Relaxed structures from a DFT study of a free-standing 0.93 nm diameter [110] nanowire of NbP (I41md); 20 atoms per repeat

They can include metastable forms, forms that only their symmetry keeps from distorting, and reference structures, such as a clean host or a free molecule. Many lattices were held, and may come from another functional.

A wire (10 Nb and 10 P atoms), relaxed in PBEsol:
20
Lattice="4.7377 0 0 0 19.2 0 0 -9.6 16.6277" pbc="T F F"
P 2.369 4.8 4.944
P 4.694 2.005 5.8
P 0.044 7.595 5.8
Nb 0 4.8 5.941
Nb 2.308 2.612 6.005
Nb 2.43 6.988 6.005
P 3.579 1.208 7.727
P 1.158 8.392 7.727
P 1.134 3.764 7.857
P 3.604 5.836 7.857
Nb 1.113 1.516 8.689
Nb 3.625 8.084 8.689
Nb 3.461 3.545 8.786
Nb 1.277 6.055 8.786
P 0 4.8 10.806
P 2.496 2.169 10.864
P 2.241 7.431 10.864
Nb 0.127 2.419 10.975
Nb 4.611 7.181 10.975
Nb 2.369 4.8 11.179

A wire (10 Nb and 10 P atoms, spin-polarized), relaxed in r2SCAN:
20
Lattice="4.7377 0 0 0 19.2 0 0 -9.6 16.6277" pbc="T F F"
P 2.369 4.8 4.87
P 4.685 1.974 5.698
P 0.053 7.626 5.698
Nb 0 4.8 5.934
Nb 2.3 2.616 5.973
Nb 2.438 6.984 5.973
P 3.589 1.209 7.678
P 1.149 8.391 7.678
P 1.135 3.741 7.86
P 3.603 5.859 7.86
Nb 1.121 1.48 8.692
Nb 3.617 8.12 8.692
Nb 3.465 3.545 8.812
Nb 1.272 6.055 8.812
P 2.5 2.11 10.928
P 2.238 7.489 10.928
Nb 0.135 2.407 11.007
P 0 4.8 10.974
Nb 4.602 7.193 11.007
Nb 2.369 4.8 11.201
